Relaxed structures from a DFT study of these cases:
- an O vacancy with 2 N in place of 2 O beside it near the interface of amorphous SiO2 on amorphous InGaZnO4 (model 2)
- an O vacancy near the interface of amorphous SiO2 on amorphous InGaZnO4 (model 2)

They can include metastable forms and reference structures, such as a clean host or a free molecule. Learned potentials proposed many of the starting structures, and made any amorphous part.

A periodic cell (Ga20In20N2O147Si35Zn20), relaxed in r2SCAN:
244
Lattice="11 0 0 0 11 0 0 0 26.7144" pbc="T T T"
O 4.769 3.164 0.003
In 8.401 5.763 0.064
In 0.007 9.035 0.063
Zn 9.038 1.171 0.245
O 7.004 1.446 0.198
O 3.556 9.038 0.167
Zn 10.752 3.519 0.621
O 7.249 3.953 0.561
O 6.697 6.882 0.717
O 6.842 9.472 0.885
Zn 5.916 0.142 0.985
O 9.765 10.558 0.989
Ga 2.561 10.513 1.102
Zn 2.676 7.562 1.251
O 9.753 7.838 1.308
Zn 2.373 2.543 1.742
O 3.964 6.226 1.687
O 4.242 0.051 1.784
O 9.561 2.425 1.796
O 1.454 9.177 1.808
O 1.039 4.069 2.026
O 9.087 5.343 2.073
O 1.64 0.842 2.154
Zn 10.715 6.566 2.34
In 8.514 9.256 2.27
Zn 10.582 0.737 2.445
In 7.915 3.451 2.599
In 5.726 6.662 2.574
O 1.495 6.835 2.933
O 3.527 3.319 3.007
In 2.833 5.242 3.182
O 6.617 2.037 3.389
O 7.47 7.659 3.415
Ga 4.577 10.258 3.451
O 8.937 10.871 3.525
O 6.761 5.09 3.633
Ga 1.634 8.59 3.627
O 3.545 8.751 3.682
O 6.382 10.22 3.728
In 0.065 3.603 3.802
Ga 8.501 6.012 3.811
Zn 4.833 2.402 4.035
Zn 1.935 0.822 4.239
O 0.177 1.633 4.251
Ga 7.372 0.698 4.446
O 9.159 4.105 4.397
O 4.436 6.261 4.416
O 10.069 6.783 4.394
O 3.878 0.624 4.472
O 0.922 10.014 4.601
Zn 10.064 0.104 5.145
O 1.549 4.657 5.061
Zn 6.898 8.708 5.065
Ga 5.742 5.175 5.316
Ga 3.723 7.723 5.441
O 1.805 7.777 5.531
O 4.581 3.663 5.629
O 8.646 1.41 5.667
O 5.027 9.039 5.92
O 8.344 9.601 6.002
Ga 2.767 3.626 6.096
In 0.22 6.356 6.099
O 6.67 6.807 6.075
O 6.183 0.995 6.222
O 2.398 1.805 6.229
In 9.04 3.336 6.44
O 7.038 4.298 6.398
Ga 1.086 9.475 6.436
In 4.31 0.08 6.486
O 10.979 10.967 6.909
O 4.025 6.686 7.041
O 9.531 5.391 7.077
Zn 6.126 2.751 7.21
O 2.69 9.873 7.232
Zn 7.876 0.517 7.301
Ga 0.897 1.486 7.313
O 10.95 3.064 7.293
Ga 7.758 5.902 7.28
Zn 5.602 7.81 7.443
O 10.847 8.331 7.404
Ga 9.046 8.893 7.499
O 2.696 4.136 7.882
O 1.114 6.184 8.119
O 8.025 2.396 8.153
Ga 2.998 6.005 8.363
O 8.184 7.513 8.379
O 4.412 0.593 8.55
Zn 0.633 4.326 8.596
O 8.392 10.214 8.692
Zn 3.337 2.527 8.876
O 5.35 3.082 8.947
O 1.666 1.467 8.985
O 7.146 5.361 8.992
O 5.409 8.782 9.006
In 3.502 9.703 9.143
Ga 0.604 7.79 9.197
O 2.565 7.738 9.591
Ga 5.695 4.665 9.833
Ga 8.566 2.742 9.871
O 4.046 5.623 9.885
Ga 8.689 6.121 9.866
O 0.549 9.563 9.95
Zn 9.909 10.608 9.896
O 9.936 1.532 10.07
In 7.133 8.957 10.113
O 10.304 7.02 10.24
In 5.259 1.221 10.365
Ga 0.669 2.094 10.383
O 0.903 3.911 10.502
O 9.117 4.395 10.565
O 3.658 2.526 10.86
O 3.474 10.611 11.03
O 7.304 1.988 11.076
Ga 3.513 7.116 11.168
O 7.798 7.155 11.161
O 6.13 10.507 11.302
O 8.825 9.724 11.376
Ga 3.704 4.138 11.71
In 1.519 10.14 11.722
N 5.674 4.637 11.773
Zn 10.718 4.749 11.814
O 5.159 7.827 11.758
O 0.876 1.137 11.897
O 2.891 5.756 12.312
In 9.574 7.923 12.27
In 7.742 0.308 12.392
O 2.66 8.395 12.382
Zn 6.427 3.127 12.524
In 6.441 6.438 12.641
In 4.496 9.643 12.615
O 10.746 6.313 12.879
Zn 1.382 7.159 13.268
O 0.247 9.083 13.282
O 3.2 3.409 13.37
O 6.231 1.585 13.48
In 1.599 2.035 13.573
O 10.821 3.4 13.686
O 8.073 7.243 13.808
O 2.066 10.888 13.826
O 8.345 10.55 14.116
O 5.316 10.347 14.309
In 3.377 5.151 14.399
O 5.237 6.229 14.464
Si 0.92 9.976 14.512
Si 5.544 0.862 14.791
Si 10.106 3.393 15.126
O 2.121 6.602 15.131
O 4.105 1.523 15.19
O 10.771 10.887 15.161
Si 8.215 7.563 15.404
Si 9.248 10.345 15.404
N 8.806 2.521 15.466
O 1.704 2.626 15.534
O 4.083 8.249 15.731
O 9.288 8.731 15.678
O 1.542 9.056 15.676
Si 5.314 7.205 15.792
O 6.716 7.955 15.915
O 6.475 1.164 16.065
Si 3.174 2.439 16.116
Si 2.537 7.876 16.079
O 3.949 3.957 16.222
O 10.554 4.548 16.177
O 8.671 6.287 16.267
Si 7.996 1.532 16.546
O 8.728 0.086 16.727
O 5.013 6.212 17.035
Si 9.645 5.425 17.221
Si 4.812 4.674 17.457
O 3.054 1.888 17.606
O 6.226 3.985 17.664
O 2.432 7.612 17.652
O 7.878 2.071 18.088
O 8.743 4.544 18.213
O 10.56 6.335 18.198
O 0.678 0.79 18.426
Si 7.521 3.556 18.559
Si 1.97 1.757 18.782
O 3.906 4.573 18.767
Si 2.586 7.904 19.231
O 1.391 3.192 19.25
O 9.857 9.755 19.321
Si 10.826 0.044 19.602
O 3.039 9.419 19.557
Si 10.872 6.579 19.782
O 2.876 1.072 19.936
O 3.702 6.948 19.87
O 1.178 7.517 19.904
O 7.209 3.668 20.133
Si 3.869 5.384 20.177
O 9.91 1.129 20.407
O 0.117 5.136 20.502
O 9.711 7.431 20.536
O 0.965 10.507 20.638
Si 2.562 10.613 20.551
Si 1.258 3.989 20.658
Si 9.292 8.989 20.677
O 5.269 5.276 20.917
O 2.652 4.742 21.014
O 7.699 9.053 21.025
Si 6.488 4.356 21.405
O 0.996 2.861 21.79
Si 9.394 0.593 21.857
O 9.831 9.985 21.901
O 7.774 0.539 21.978
O 3.192 10.572 22.008
O 7.462 5.329 22.214
O 5.846 3.178 22.3
Si 7.232 10.011 22.279
O 5.639 9.888 22.355
O 10.053 1.536 22.988
Si 4.387 10.61 23.067
Si 0.491 2.268 23.201
O 8.803 7.368 23.349
O 9.702 4.979 23.4
O 4.877 1.073 23.525
Si 8.31 5.818 23.496
Si 5.307 2.61 23.685
O 7.835 9.694 23.759
O 1.405 1.205 24.039
O 3.959 3.369 24.232
O 0.543 3.48 24.255
O 0.994 6.006 24.298
Si 8.88 8.615 24.383
O 3.836 9.861 24.373
Si 10.836 4.892 24.517
O 6.472 2.821 24.801
O 10.319 9.121 24.835
O 7.589 5.563 24.89
O 3.278 7.297 24.856
Si 2.087 6.36 25.435
O 5.617 8.356 25.44
Si 4.024 8.638 25.394
Si 1.22 1.257 25.667
Si 3.471 3.511 25.763
O 8.188 8.101 25.792
O 2.749 4.937 25.98
O 10.265 4.912 26.056
O 10.803 1.833 26.202
O 2.398 2.337 26.281
O 1.542 10.792 26.265
Si 6.377 2.9 26.419
Si 6.763 8.236 26.542
O 1.317 7.152 26.612

A periodic cell (Ga20In20N2O147Si35Zn20, charge +2), relaxed in r2SCAN:
244
Lattice="11 0 0 0 11 0 0 0 26.7144" pbc="T T T"
O 4.746 3.072 0.012
O 1.311 6.999 0.059
In 0.026 9.071 0.087
Zn 8.978 1.117 0.226
O 6.981 1.372 0.191
O 3.571 9.062 0.21
O 7.217 3.889 0.55
Zn 10.667 3.431 0.56
O 6.676 6.844 0.708
O 6.877 9.431 0.906
Zn 5.909 0.071 1.014
O 9.759 10.553 1.024
Ga 2.559 10.54 1.13
Zn 2.743 7.62 1.317
O 9.863 7.832 1.335
Zn 2.302 2.599 1.676
O 3.98 6.233 1.718
Zn 10.992 6.293 1.696
O 4.234 0.059 1.82
O 9.509 2.384 1.771
O 1.469 9.182 1.823
O 0.942 4.154 1.922
O 9.119 5.352 1.998
O 1.612 0.877 2.151
In 8.568 9.181 2.278
Zn 10.546 0.746 2.451
In 7.917 3.471 2.596
In 5.759 6.66 2.584
O 1.415 6.789 2.955
O 3.374 3.302 3.057
In 2.854 5.291 3.225
O 6.603 2.038 3.36
O 7.489 7.663 3.404
Ga 4.55 10.215 3.469
O 8.947 10.834 3.522
O 6.817 5.105 3.612
Ga 1.548 8.539 3.635
Ga 8.644 6.078 3.719
O 3.495 8.722 3.693
O 6.361 10.191 3.738
In 0.118 3.623 3.764
Zn 4.794 2.379 3.948
Zn 1.921 0.842 4.241
O 0.142 1.642 4.214
O 9.217 4.14 4.348
Ga 7.33 0.68 4.405
O 4.452 6.254 4.441
O 3.867 0.604 4.473
O 9.946 6.95 4.624
O 0.883 10.011 4.603
Zn 10.061 0.052 5.134
O 1.554 4.67 5.052
Zn 6.918 8.672 5.082
Ga 5.79 5.148 5.269
Ga 3.717 7.716 5.457
O 1.801 7.788 5.541
O 8.639 1.357 5.603
O 4.622 3.631 5.556
O 5.033 9.018 5.926
Ga 2.8 3.602 6.025
O 8.327 9.626 6.049
O 2.332 1.804 6.146
In 0.247 6.361 6.079
O 6.641 6.783 6.102
O 6.189 0.984 6.197
In 9.014 3.284 6.329
O 7.065 4.268 6.376
Ga 1.107 9.491 6.441
In 4.335 0.048 6.471
O 10.974 10.984 6.894
O 9.543 5.327 7.116
O 3.956 6.729 7.1
Zn 6.112 2.74 7.197
O 2.697 9.905 7.247
Zn 7.858 0.447 7.258
Ga 0.88 1.526 7.298
O 10.876 3.05 7.287
Ga 7.747 5.861 7.266
Zn 5.577 7.773 7.473
O 10.906 8.349 7.453
Ga 9.104 8.895 7.503
O 2.824 4.062 7.791
O 7.999 2.329 8.081
O 1.082 6.11 8.163
Ga 2.949 5.849 8.321
O 8.273 7.47 8.32
O 4.437 0.622 8.537
Zn 10.884 4.555 8.501
O 8.43 10.195 8.723
Zn 3.373 2.494 8.807
O 1.676 1.492 8.954
O 5.405 3.087 8.969
O 7.067 5.419 9.006
O 5.46 8.828 8.998
In 3.546 9.725 9.147
Ga 0.662 7.812 9.206
O 2.569 7.813 9.64
Ga 8.565 2.747 9.767
Ga 8.656 6.23 9.77
Ga 5.623 4.68 9.895
O 3.894 5.541 9.936
Zn 9.923 10.681 9.93
O 9.981 1.614 10.017
O 9.446 4.445 10.03
O 0.477 9.535 10.028
In 7.138 9.07 10.151
O 10.402 6.924 10.254
In 5.281 1.286 10.361
Ga 0.714 2.139 10.351
O 3.67 2.573 10.815
O 1.175 3.915 10.776
O 3.507 10.642 11.038
O 7.355 2.099 11.075
O 7.888 7.273 11.109
Ga 3.53 7.168 11.175
O 6.158 10.608 11.35
Zn 10.907 5.214 11.44
Ga 2.975 4.13 11.462
O 8.832 9.838 11.454
O 5.185 7.892 11.747
In 1.554 10.125 11.722
O 0.863 1.089 11.816
N 5.826 4.785 11.769
O 2.825 5.834 12.299
In 9.629 8.038 12.276
In 7.77 0.439 12.424
Zn 6.3 3.224 12.518
O 2.716 8.452 12.454
In 6.527 6.527 12.608
In 4.529 9.706 12.651
O 10.787 6.416 12.875
O 2.983 3.456 13.289
O 0.279 9.174 13.33
Zn 1.434 7.216 13.364
O 6.182 1.697 13.478
In 1.542 1.993 13.504
O 8.102 7.351 13.745
O 10.819 3.152 13.935
O 2.083 10.976 13.877
In 3.542 5.169 14.243
O 8.533 10.997 14.211
O 5.325 10.467 14.357
O 5.361 6.205 14.472
Si 0.988 10.007 14.576
Si 5.525 0.995 14.814
O 2.274 6.58 15.109
O 4.059 1.65 15.238
Si 8.332 7.522 15.348
O 10.878 10.86 15.37
Si 10.766 3.131 15.542
O 9.329 8.766 15.533
Si 9.319 10.383 15.456
O 1.705 9.036 15.63
O 1.481 2.567 15.685
Si 5.428 7.134 15.836
O 4.232 8.218 15.774
N 9.292 2.387 15.923
O 6.577 1.336 16.004
O 8.994 6.232 16.033
O 6.868 7.806 15.999
Si 2.672 7.845 16.077
Si 3.056 2.484 16.187
O 3.762 4.011 16.242
O 10.788 4.42 16.525
Si 8.067 1.425 16.668
O 8.641 10.922 16.821
O 5.08 6.135 17.055
Si 9.691 5.411 17.236
Si 4.722 4.633 17.481
O 2.987 1.885 17.647
O 2.491 7.58 17.641
O 6.07 3.797 17.652
O 8.545 4.629 18.048
O 7.929 2.087 18.14
O 10.445 6.372 18.281
O 0.637 0.807 18.49
Si 7.431 3.577 18.527
O 3.844 4.597 18.805
Si 1.933 1.756 18.864
Si 2.587 7.906 19.224
O 1.377 3.204 19.302
O 9.83 9.757 19.382
O 3.006 9.435 19.524
Si 10.797 0.043 19.671
Si 10.851 6.6 19.84
O 3.696 6.972 19.907
O 1.173 7.517 19.877
O 2.861 1.067 19.989
O 7.17 3.703 20.098
Si 3.84 5.408 20.22
O 9.879 1.133 20.465
O 0.093 5.147 20.538
O 9.733 7.452 20.642
Si 2.547 10.589 20.571
Si 1.238 4.011 20.707
O 0.95 10.501 20.683
Si 9.284 8.998 20.751
O 5.242 5.28 20.95
O 2.625 4.77 21.065
O 7.692 9.044 21.09
Si 6.479 4.372 21.403
O 0.968 2.876 21.829
Si 9.357 0.605 21.918
O 7.738 0.53 22.045
O 9.818 10.005 21.967
O 3.191 10.491 22.016
O 7.502 5.341 22.152
O 5.876 3.184 22.308
Si 7.221 9.992 22.346
O 5.633 9.828 22.428
O 10.012 1.565 23.038
Si 4.372 10.574 23.085
Si 0.462 2.272 23.23
O 9.716 4.978 23.403
O 8.82 7.361 23.367
O 4.854 1.056 23.481
Si 8.316 5.812 23.46
Si 5.307 2.582 23.667
O 7.839 9.681 23.825
O 1.381 1.185 24.036
O 3.958 3.335 24.227
O 0.539 3.473 24.303
O 0.994 6.005 24.379
Si 8.89 8.592 24.416
O 3.81 9.86 24.412
Si 10.83 4.891 24.535
O 6.459 2.761 24.803
O 7.537 5.52 24.818
O 10.327 9.105 24.874
O 3.237 7.298 24.972
Si 4.019 8.644 25.433
Si 2.093 6.298 25.525
O 5.613 8.358 25.462
Si 1.194 1.216 25.657
Si 3.47 3.45 25.756
O 8.198 8.035 25.814
O 2.776 4.88 26.015
O 10.231 4.912 26.07
O 10.762 1.763 26.184
O 2.364 2.302 26.279
O 1.532 10.763 26.281
Si 6.352 2.82 26.415
Si 6.769 8.21 26.55
In 8.303 5.678 26.709

A periodic cell (Ga20In20N2O147Si35Zn20, charge +2), relaxed in r2SCAN:
244
Lattice="11 0 0 0 11 0 0 0 26.7144" pbc="T T T"
O 7.028 1.435 0.149
In 8.399 5.775 0.054
In 0.018 9.014 0.06
Zn 9.053 1.147 0.23
O 3.548 9.007 0.167
O 7.274 3.935 0.52
Zn 10.755 3.51 0.574
O 6.687 6.872 0.741
Zn 5.92 0.149 0.932
O 6.818 9.457 0.895
O 9.761 10.532 0.993
Ga 2.577 10.481 1.099
Zn 2.672 7.526 1.233
O 9.755 7.802 1.289
Zn 2.387 2.521 1.689
O 3.957 6.2 1.703
O 4.266 0.018 1.773
O 9.596 2.419 1.817
O 1.466 9.146 1.817
O 1.058 4.061 1.975
O 1.657 0.82 2.144
O 9.087 5.324 2.072
In 8.504 9.201 2.248
Zn 10.721 6.545 2.328
Zn 10.6 0.682 2.417
In 7.899 3.43 2.548
In 5.713 6.651 2.594
O 3.482 3.26 3.039
O 1.481 6.807 2.973
In 2.816 5.2 3.159
O 6.63 1.973 3.324
Ga 4.587 10.215 3.43
O 7.466 7.626 3.45
O 8.947 10.768 3.545
O 6.749 5.052 3.626
Ga 1.656 8.568 3.629
In 0.012 3.535 3.683
O 3.563 8.706 3.712
Ga 8.498 5.98 3.799
O 6.377 10.15 3.78
Zn 4.852 2.338 3.977
Zn 1.939 0.797 4.216
O 0.163 1.592 4.226
Ga 7.382 0.639 4.386
O 9.143 4.069 4.374
O 10.051 6.766 4.413
O 3.885 0.581 4.452
O 4.408 6.201 4.455
O 0.95 9.979 4.623
O 1.52 4.587 5.029
Zn 10.097 0.081 5.12
Zn 6.907 8.667 5.123
Ga 5.745 5.114 5.297
Ga 3.731 7.67 5.476
O 8.623 1.327 5.623
O 4.617 3.578 5.596
O 1.808 7.751 5.58
Ga 2.776 3.521 5.988
In 0.297 6.262 6.004
O 5.019 8.979 5.985
O 6.639 6.756 6.096
O 6.153 0.968 6.217
O 2.333 1.728 6.186
O 8.258 9.608 6.197
In 8.986 3.227 6.355
O 7.051 4.252 6.415
In 4.312 0.028 6.454
Ga 1.111 9.46 6.463
O 10.951 10.932 6.907
O 9.565 5.307 7.04
O 3.982 6.683 7.134
Zn 6.073 2.712 7.201
Zn 7.821 0.394 7.261
Ga 0.847 1.477 7.305
Ga 7.76 5.846 7.256
O 2.691 9.902 7.282
O 10.828 2.995 7.37
Zn 5.598 7.752 7.504
O 10.931 8.377 7.571
Ga 9.124 8.917 7.619
O 2.788 3.97 7.77
O 7.956 2.252 8.121
O 1.104 6.079 8.141
Ga 2.942 5.735 8.26
O 8.33 7.408 8.287
Zn 10.835 4.571 8.505
O 4.441 0.639 8.553
Zn 3.31 2.409 8.796
O 8.41 10.148 8.897
O 1.616 1.386 8.982
O 5.389 3.127 8.98
O 7.024 5.472 9.017
O 5.447 8.821 9.026
Ga 0.634 7.734 9.249
In 3.567 9.755 9.156
Ga 8.528 2.734 9.779
Ga 8.64 6.223 9.764
O 2.472 7.957 9.769
Ga 5.595 4.717 9.893
O 3.824 5.559 9.926
O 9.381 4.406 10.022
O 9.925 1.606 10.131
O 10.429 6.714 10.21
Zn 9.809 10.703 10.171
In 5.312 1.381 10.326
In 7.039 9.14 10.266
Ga 0.681 2.106 10.36
O 0.092 9.253 10.479
O 3.623 2.548 10.811
O 1.175 3.861 10.831
O 7.314 2.179 11.147
O 7.955 7.384 11.077
O 3.45 10.617 11.062
Ga 3.509 7.211 11.2
Ga 3.015 4.171 11.409
O 6.113 10.728 11.417
Zn 10.922 5.168 11.502
O 5.209 7.948 11.73
O 0.851 1.011 11.808
N 5.695 4.857 11.78
O 8.732 9.995 11.808
In 1.549 10.054 11.773
In 9.753 8.124 12.166
O 2.787 5.86 12.29
Zn 6.269 3.325 12.536
In 6.576 6.557 12.549
In 7.697 0.597 12.581
O 2.773 8.456 12.576
In 4.52 9.753 12.67
O 10.824 6.488 12.857
In 1.648 2.045 13.35
O 3.112 3.472 13.259
Zn 1.451 7.226 13.454
O 0.359 9.21 13.499
O 6.308 1.875 13.667
O 10.878 3.204 13.689
O 8.164 7.322 13.681
O 2.159 0.05 13.924
In 3.632 5.211 14.17
O 5.462 10.561 14.304
O 9.04 0.824 14.518
O 5.464 6.189 14.452
Si 1.152 10.036 14.677
Si 5.524 1.06 14.881
O 2.382 6.591 15.141
Si 8.402 7.657 15.238
O 9.082 9.131 15.189
O 4.046 1.67 15.251
Si 10.675 3.051 15.258
N 9.19 2.042 15.449
O 1.403 2.586 15.561
Si 9.513 10.591 15.636
O 0.095 10.802 15.648
O 1.932 9.08 15.695
Si 5.547 7.071 15.838
O 4.387 8.192 15.799
O 9.353 6.607 15.999
O 6.985 7.74 16.016
O 6.539 1.262 16.14
Si 2.966 2.514 16.126
Si 2.828 7.833 16.118
O 3.7 4.022 16.208
O 10.379 4.222 16.325
Si 8.045 1.474 16.699
O 8.708 0.009 16.966
O 5.181 6.049 17.028
Si 9.605 5.448 17.104
Si 4.622 4.618 17.484
O 2.859 1.905 17.575
O 8.188 4.934 17.698
O 2.654 7.539 17.676
O 5.88 3.679 17.814
O 8.097 2.367 18.012
O 10.472 6.055 18.305
O 0.574 0.776 18.473
Si 7.377 3.751 18.457
O 3.646 4.73 18.728
Si 1.859 1.742 18.832
O 1.311 3.183 19.301
Si 2.577 7.886 19.259
O 9.824 9.698 19.363
O 2.993 9.414 19.554
Si 10.769 -0.001 19.669
O 1.091 7.517 19.743
Si 10.841 6.507 19.828
O 2.835 1.051 19.913
O 7.362 3.87 20.054
O 3.588 6.96 20.09
Si 3.792 5.377 20.224
O 9.839 1.081 20.451
O 0.16 5.14 20.644
O 9.684 7.373 20.561
Si 2.533 10.599 20.567
Si 1.248 3.941 20.742
Si 9.259 8.928 20.724
O 0.936 10.493 20.679
O 5.272 5.209 20.759
O 2.678 4.619 21.103
O 7.666 8.99 21.056
Si 6.525 4.409 21.355
O 0.951 2.772 21.81
Si 9.338 0.542 21.907
O 9.798 9.937 21.935
O 7.718 0.483 21.994
O 3.176 10.568 22.013
O 5.924 3.19 22.225
O 7.406 5.424 22.207
Si 7.186 9.953 22.303
O 5.595 9.815 22.362
O 10 1.482 23.036
Si 4.381 10.607 23.064
Si 0.44 2.215 23.232
O 4.919 1.078 23.43
O 9.653 4.958 23.389
O 8.829 7.371 23.372
Si 8.285 5.838 23.501
Si 5.354 2.612 23.61
O 7.793 9.668 23.786
O 1.383 1.168 24.047
O 3.999 3.357 24.17
O 0.496 3.454 24.251
O 0.969 5.983 24.275
Si 8.867 8.617 24.409
O 3.847 9.908 24.407
Si 10.802 4.878 24.494
O 6.508 2.812 24.74
O 3.238 7.322 24.815
O 7.557 5.579 24.889
O 10.296 9.151 24.855
Si 2.077 6.345 25.396
O 5.598 8.326 25.44
Si 4.008 8.637 25.382
Si 1.236 1.23 25.672
Si 3.499 3.499 25.701
O 8.173 8.088 25.814
O 2.775 4.926 25.915
O 10.242 4.908 26.039
O 10.823 1.808 26.219
O 2.425 2.324 26.246
O 1.551 10.766 26.274
Si 6.405 2.892 26.358
Si 6.737 8.218 26.548
O 1.316 7.114 26.601
O 4.796 3.152 26.66

A periodic cell (Ga20In20N2O147Si35Zn20, charge +3, net moment 1 μB), relaxed in r2SCAN:
244
Lattice="11 0 0 0 11 0 0 0 26.7144" pbc="T T T"
In 8.368 5.755 0.002
In 0.06 9.057 0.081
Zn 9.051 1.22 0.234
O 7.031 1.449 0.171
O 3.575 9.061 0.176
O 7.279 3.938 0.515
Zn 10.766 3.559 0.563
O 6.695 6.884 0.733
Zn 5.905 0.143 0.894
O 6.843 9.477 0.887
Ga 2.601 10.519 1.117
O 9.784 10.624 1.063
Zn 2.694 7.57 1.228
O 9.792 7.926 1.34
Zn 2.378 2.551 1.676
O 3.966 6.224 1.663
O 4.276 0.084 1.795
O 9.609 2.468 1.829
O 1.493 9.191 1.828
O 1.067 4.093 1.961
O 9.101 5.389 2.041
O 1.649 0.854 2.186
Zn 10.736 6.599 2.305
In 8.483 9.25 2.284
Zn 10.578 0.727 2.488
In 7.913 3.486 2.558
In 5.72 6.677 2.572
O 3.461 3.278 3.04
O 1.501 6.852 2.962
In 2.828 5.236 3.121
O 6.648 2.06 3.389
O 7.472 7.683 3.434
Ga 4.639 10.279 3.449
O 9.017 10.854 3.545
O 6.781 5.102 3.615
Ga 1.681 8.617 3.637
In 0.027 3.583 3.675
O 3.605 8.77 3.685
Ga 8.512 6.035 3.785
O 6.449 10.24 3.782
Zn 4.849 2.401 3.979
O 0.134 1.609 4.188
Zn 1.949 0.839 4.279
O 9.17 4.118 4.379
O 4.454 6.246 4.387
O 10.066 6.835 4.371
O 3.918 0.623 4.496
Ga 7.351 0.754 4.497
O 0.942 10.027 4.635
O 1.531 4.632 4.993
Zn 6.979 8.714 5.122
Zn 10.056 0.02 5.206
Ga 5.769 5.178 5.299
Ga 3.79 7.723 5.414
O 1.866 7.822 5.529
O 4.625 3.639 5.585
O 8.677 1.379 5.682
In 0.343 6.335 5.924
O 5.091 9.023 5.945
Ga 2.787 3.58 5.969
O 2.251 1.813 6.119
O 6.725 6.814 6.053
O 8.386 9.66 6.147
O 6.222 1.01 6.245
In 9.022 3.31 6.4
O 7.071 4.304 6.407
In 4.397 0.024 6.479
Ga 1.139 9.502 6.477
O 10.989 10.996 6.922
O 9.602 5.376 7.007
O 4.118 6.659 6.99
Zn 6.114 2.788 7.239
Ga 0.841 1.56 7.33
Ga 7.803 5.91 7.258
O 2.743 9.911 7.255
Zn 7.886 0.484 7.363
O 10.835 3.088 7.489
Zn 5.655 7.781 7.474
O 10.931 8.428 7.56
Ga 9.118 8.936 7.648
O 2.802 3.999 7.761
O 1.284 6.216 7.922
O 7.972 2.348 8.184
Ga 3.067 5.781 8.155
O 8.306 7.452 8.34
Zn 10.996 4.758 8.449
O 4.449 0.659 8.546
Zn 3.316 2.447 8.802
O 8.361 10.175 8.897
O 1.647 1.375 8.972
O 5.365 3.161 8.991
O 7.043 5.459 8.983
O 5.425 8.83 8.993
Ga 0.601 7.654 9.204
In 3.557 9.776 9.159
O 3.951 5.761 9.791
Ga 8.615 6.127 9.826
O 10.521 6.232 9.787
O 2.376 8.039 9.836
Ga 8.492 2.719 9.908
Ga 5.588 4.761 9.9
O 9.896 1.552 10.097
In 5.318 1.394 10.323
In 6.996 9.087 10.281
Zn 9.707 10.659 10.283
Ga 0.656 1.987 10.366
O 10.88 9.032 10.509
O 9.007 4.366 10.584
O 3.606 2.536 10.803
O 1.076 3.736 10.886
Ga 3.543 7.153 11.141
O 8.026 7.367 11.094
O 3.352 10.571 11.068
O 7.246 2.055 11.194
O 6.005 10.676 11.38
Ga 2.852 4.012 11.524
Zn 10.667 4.928 11.572
O 5.234 7.944 11.715
In 1.485 9.841 11.669
O 0.797 0.831 11.784
N 5.674 4.852 11.79
O 8.619 9.983 11.875
O 2.833 5.755 12.228
In 9.673 8.164 12.332
Zn 6.386 3.344 12.498
In 6.588 6.535 12.545
O 2.772 8.34 12.572
In 7.479 0.477 12.718
O 10.821 6.473 12.662
In 4.441 9.726 12.672
O 2.985 3.367 13.322
In 1.561 1.868 13.368
Zn 1.47 7.034 13.367
O 0.318 9.169 13.443
O 10.85 3.125 13.682
O 8.153 7.289 13.724
O 6.309 1.987 13.761
O 2.204 10.921 13.92
In 3.708 5.108 14.126
O 5.589 10.622 14.18
O 5.496 6.144 14.445
O 9.007 0.791 14.542
Si 1.138 9.941 14.638
Si 5.536 1.083 14.907
O 2.402 6.468 15.077
O 9.066 9.11 15.187
O 4.025 1.582 15.272
Si 10.658 3.004 15.262
Si 8.377 7.641 15.285
N 9.173 2.006 15.475
O 1.371 2.509 15.564
O 1.837 8.925 15.646
Si 9.516 10.569 15.643
O 0.102 10.761 15.591
O 4.348 8.142 15.733
Si 5.526 7.037 15.826
O 9.342 6.597 16.028
O 6.95 7.733 16.037
Si 2.943 2.466 16.118
Si 2.798 7.725 16.062
O 6.535 1.192 16.185
O 3.707 3.963 16.179
O 10.379 4.207 16.298
Si 8.046 1.427 16.735
O 5.151 6.012 17.006
O 8.737 10.971 16.993
Si 9.598 5.411 17.108
Si 4.612 4.572 17.467
O 2.844 1.894 17.581
O 2.648 7.465 17.63
O 8.176 4.885 17.671
O 5.877 3.644 17.803
O 8.089 2.323 18.045
O 10.451 6.001 18.323
O 0.561 0.755 18.472
Si 7.369 3.717 18.457
O 3.64 4.687 18.713
Si 1.846 1.72 18.836
Si 2.566 7.854 19.207
O 1.3 3.16 19.308
O 9.8 9.685 19.38
O 2.984 9.385 19.495
O 1.077 7.506 19.695
Si 10.764 10.974 19.672
Si 10.839 6.488 19.83
O 2.823 1.019 19.911
O 7.363 3.867 20.051
O 3.569 6.934 20.053
Si 3.793 5.356 20.199
O 9.86 1.066 20.47
Si 2.531 10.552 20.536
O 9.693 7.357 20.579
Si 1.259 3.928 20.743
O 0.181 5.136 20.661
O 5.279 5.222 20.731
Si 9.262 8.911 20.747
O 0.936 10.441 20.662
O 2.698 4.593 21.097
O 7.673 8.97 21.093
Si 6.535 4.44 21.34
O 0.964 2.767 21.821
Si 9.354 0.531 21.924
O 7.734 0.477 22.015
O 9.806 9.923 21.96
O 3.177 10.503 21.985
O 5.94 3.242 22.245
O 7.43 5.475 22.163
Si 7.194 9.951 22.322
O 5.605 9.821 22.383
Si 4.372 10.617 23.04
O 10.012 1.476 23.054
Si 0.446 2.221 23.238
O 4.876 1.112 23.365
O 9.66 4.963 23.374
O 8.888 7.383 23.398
Si 8.3 5.857 23.47
Si 5.341 2.629 23.597
O 7.789 9.663 23.814
O 1.393 1.184 24.068
O 3.996 3.379 24.181
O 0.504 3.469 24.255
O 0.972 6.011 24.281
Si 8.883 8.634 24.426
O 3.855 9.951 24.414
Si 10.809 4.896 24.479
O 6.488 2.784 24.748
O 7.537 5.582 24.84
O 3.241 7.36 24.837
O 10.284 9.227 24.906
Si 2.079 6.376 25.403
O 5.611 8.36 25.445
Si 4.022 8.679 25.383
Si 1.235 1.262 25.685
Si 3.499 3.53 25.708
O 8.198 8.07 25.826
O 2.771 4.955 25.924
O 10.237 4.937 26.023
O 10.822 1.841 26.234
O 2.423 2.354 26.267
O 1.547 10.805 26.312
Si 6.394 2.896 26.359
Si 6.756 8.23 26.543
O 1.317 7.152 26.611
O 4.793 3.177 26.675
